Relaxed structures: Pnma Co2Si(001) on P4/nmm Ta2Se(001)

4 cells of Co2Si(001) on 6 of Ta2Se(001), with [100] along [110]; the film is strained by −0.8% and −2.4% in the plane and +1.6% along its normal. The learned potential PET-MAD placed the film on the substrate, for up to three pairs of terminations. DFT then relaxed up to 6 Å on each side of the interface, with the rest of the substrate held and the rest of the film rigid, and the same atoms of each slab alone.

The interface (64 Co, 24 Se, 32 Si and 48 Ta atoms), relaxed in r2SCAN+rVV10:
168
Lattice="3.3664 3.3664 0 -10.0992 10.0992 0 0 0 46.08" pbc="T T F"
Se -0.003 1.685 7.054
Se -3.369 5.052 7.054
Se -0.003 5.052 7.054
Se -6.736 8.418 7.054
Se -3.369 8.418 7.054
Se -6.736 11.784 7.054
Ta -1.686 3.363 8.262
Ta 1.68 3.363 8.262
Ta -5.053 6.729 8.262
Ta -1.686 6.729 8.262
Ta -8.419 10.096 8.262
Ta -5.053 10.096 8.262
Ta 0.001 1.684 9.865
Ta -3.366 5.05 9.865
Ta 0.001 5.05 9.865
Ta -6.732 8.416 9.865
Ta -3.365 8.416 9.865
Ta -6.732 11.783 9.865
Ta -1.683 3.366 11.384
Ta 1.683 3.366 11.384
Ta -5.05 6.733 11.384
Ta -1.683 6.733 11.384
Ta -8.416 10.099 11.384
Ta -5.05 10.099 11.384
Ta 0 1.683 13.011
Ta -3.366 5.05 13.011
Ta 0 5.05 13.011
Ta -6.733 8.416 13.011
Ta -3.366 8.416 13.011
Ta -6.733 11.782 13.011
Se -1.683 3.366 14.224
Se 1.683 3.366 14.224
Se -5.05 6.733 14.224
Se -1.683 6.733 14.224
Se -8.416 10.099 14.224
Se -5.05 10.099 14.224
Se 0 1.683 17.001
Se -3.366 5.05 17.001
Se 0 5.05 17.001
Se -6.733 8.416 17.001
Se -3.366 8.416 17.001
Se -6.733 11.782 17.001
Ta -1.683 3.366 18.214
Ta 1.683 3.366 18.214
Ta -5.05 6.733 18.214
Ta -1.683 6.733 18.214
Ta -8.416 10.099 18.214
Ta -5.05 10.099 18.214
Ta 0 1.683 19.841
Ta -3.366 5.05 19.841
Ta 0 5.05 19.841
Ta -6.733 8.416 19.841
Ta -3.366 8.416 19.841
Ta -6.733 11.782 19.841
Ta -1.679 3.37 21.373
Ta 1.683 3.374 21.355
Ta -5.059 6.734 21.36
Ta -1.676 6.733 21.355
Ta -8.415 10.09 21.36
Ta -5.053 10.096 21.378
Ta -0.003 1.705 23.028
Ta -3.345 5.047 23.028
Ta -3.379 8.418 23.033
Ta -6.731 11.772 23.033
Ta -0.014 5.037 23.055
Ta -6.712 8.438 23.065
Se 1.717 3.343 24.152
Se -5.014 6.695 24.171
Se -1.708 6.767 24.152
Se -8.455 10.136 24.172
Se -5.044 10.106 24.24
Se -1.689 3.362 24.271
Co -3.164 9.796 25.915
Co -5.352 11.983 25.913
Co -1.372 1.384 25.973
Co -3.665 3.677 25.971
Si -4.534 8.097 26.542
Si -7.051 10.615 26.542
Si 0.467 2.981 26.557
Si -2.068 5.516 26.557
Co -4.185 5.957 27.199
Co -9.191 10.963 27.198
Co -1.624 3.425 27.304
Co -6.635 8.513 27.251
Co 2.572 2.596 27.498
Co 0.039 5.088 27.547
Co -2.453 7.621 27.498
Co -4.976 10.172 27.619
Si -6.26 6.348 28.341
Si -8.8 8.889 28.34
Si -1.237 1.286 28.368
Si -3.763 3.812 28.367
Co 0.39 2.886 28.787
Co -2.163 5.439 28.787
Co -4.639 7.944 28.773
Co -7.204 10.509 28.773
Co 0.476 0.477 29.629
Co -2.048 3.001 29.646
Co -4.572 5.525 29.629
Co -7.095 8.054 29.624
Si -0.437 4.612 29.934
Si -5.493 9.656 29.942
Si 2.096 2.097 29.959
Si -2.952 7.146 29.959
Co 1.63 4.158 30.738
Co -0.891 6.679 30.738
Co -3.419 9.213 30.733
Co -5.935 11.729 30.733
Co -0.056 2.468 31.178
Co -2.582 4.993 31.178
Co -5.105 7.522 31.169
Co -7.627 10.044 31.169
Si 0.398 0.397 31.966
Si -2.127 2.922 31.966
Si -4.651 5.447 31.966
Si -7.176 7.971 31.966
Co 2.16 2.162 32.271
Co -0.365 4.687 32.271
Co -2.889 7.212 32.271
Co -5.414 9.736 32.271
Co 2.06 4.581 33.181
Co -0.465 7.106 33.181
Co -2.99 9.631 33.181
Co -5.515 12.156 33.181
Si 0.458 2.981 33.488
Si -2.067 5.505 33.488
Si -4.592 8.03 33.488
Si -7.117 10.555 33.488
Co 0.92 0.918 34.268
Co -1.605 3.443 34.268
Co -4.13 5.968 34.268
Co -6.654 8.492 34.268
Co 2.604 2.604 34.679
Co 0.079 5.128 34.679
Co -2.445 7.653 34.679
Co -4.97 10.178 34.679
Si -1.243 1.282 35.503
Si -3.768 3.807 35.503
Si -6.292 6.332 35.503
Si -8.817 8.856 35.503
Co 0.364 2.89 35.802
Co -2.161 5.415 35.802
Co -4.686 7.939 35.802
Co -7.211 10.464 35.802
Co 0.481 0.481 36.66
Co -2.044 3.006 36.66
Co -4.569 5.531 36.66
Co -7.094 8.056 36.66
Si 2.122 2.122 36.935
Si -0.403 4.647 36.935
Si -2.927 7.172 36.935
Si -5.452 9.697 36.935
Co 1.642 4.168 37.852
Co -0.883 6.693 37.852
Co -3.407 9.218 37.852
Co -5.932 11.743 37.852
Co -0.056 2.469 38.187
Co -2.58 4.994 38.187
Co -5.105 7.519 38.187
Co -7.63 10.044 38.187
Si 0.336 0.337 38.99
Si -2.189 2.862 38.99
Si -4.714 5.387 38.99
Si -7.239 7.912 38.99
Co 2.067 2.067 39.153
Co -0.458 4.591 39.153
Co -2.983 7.116 39.153
Co -5.507 9.641 39.153

The strained slab of Pnma Co2Si(001) alone (64 Co and 32 Si atoms), relaxed in r2SCAN+rVV10:
96
Lattice="3.3664 3.3664 0 -10.0992 10.0992 0 0 0 25.92" pbc="T T F"
Co -1.261 1.263 6.475
Co -3.786 3.788 6.475
Co -6.311 6.313 6.475
Co -8.836 8.838 6.475
Si 0.465 2.989 6.641
Si -2.06 5.514 6.641
Si -4.585 8.039 6.641
Si -7.11 10.564 6.641
Co 0.889 0.889 7.485
Co -1.635 3.414 7.485
Co -4.16 5.939 7.485
Co -6.685 8.464 7.485
Co 2.546 2.546 7.759
Co 0.021 5.071 7.758
Co -2.503 7.596 7.759
Co -5.028 10.121 7.759
Si 2.091 4.616 8.7
Si -0.434 7.141 8.7
Si -2.958 9.666 8.7
Si -5.483 12.191 8.7
Co 0.363 2.887 8.989
Co -2.162 5.412 8.989
Co -4.687 7.937 8.989
Co -7.212 10.462 8.989
Co 0.487 0.487 9.879
Co -2.037 3.012 9.879
Co -4.562 5.537 9.879
Co -7.087 8.062 9.879
Si 2.095 2.095 10.156
Si -0.43 4.62 10.156
Si -2.955 7.144 10.156
Si -5.479 9.669 10.156
Co 1.625 4.149 10.984
Co -0.9 6.674 10.984
Co -3.425 9.199 10.984
Co -5.949 11.724 10.984
Co -0.055 2.47 11.404
Co -2.58 4.995 11.404
Co -5.104 7.52 11.404
Co -7.629 10.044 11.404
Si 0.393 0.392 12.201
Si -2.132 2.917 12.201
Si -4.657 5.441 12.201
Si -7.181 7.966 12.201
Co 2.155 2.157 12.505
Co -0.37 4.682 12.505
Co -2.895 7.206 12.505
Co -5.42 9.731 12.505
Co 2.054 4.576 13.415
Co -0.471 7.101 13.415
Co -2.995 9.626 13.415
Co -5.52 12.15 13.415
Si 0.452 2.975 13.722
Si -2.073 5.5 13.722
Si -4.598 8.025 13.722
Si -7.122 10.55 13.722
Co 0.915 0.913 14.503
Co -1.61 3.438 14.503
Co -4.135 5.962 14.503
Co -6.66 8.487 14.503
Co 2.599 2.598 14.914
Co 0.074 5.123 14.914
Co -2.451 7.648 14.914
Co -4.976 10.173 14.914
Si -1.248 1.277 15.737
Si -3.773 3.802 15.737
Si -6.298 6.326 15.737
Si -8.822 8.851 15.737
Co 0.358 2.885 16.037
Co -2.166 5.409 16.037
Co -4.691 7.934 16.037
Co -7.216 10.459 16.037
Co 0.475 0.476 16.895
Co -2.05 3.001 16.895
Co -4.574 5.526 16.895
Co -7.099 8.051 16.895
Si 2.117 2.117 17.169
Si -0.408 4.642 17.169
Si -2.933 7.167 17.169
Si -5.458 9.692 17.169
Co 1.637 4.163 18.086
Co -0.888 6.688 18.086
Co -3.413 9.213 18.086
Co -5.938 11.737 18.086
Co -0.061 2.464 18.421
Co -2.586 4.989 18.421
Co -5.111 7.514 18.421
Co -7.635 10.039 18.421
Si 0.331 0.332 19.224
Si -2.194 2.857 19.224
Si -4.719 5.382 19.224
Si -7.244 7.907 19.224
Co 2.062 2.061 19.388
Co -0.463 4.586 19.388
Co -2.988 7.111 19.388
Co -5.513 9.636 19.388
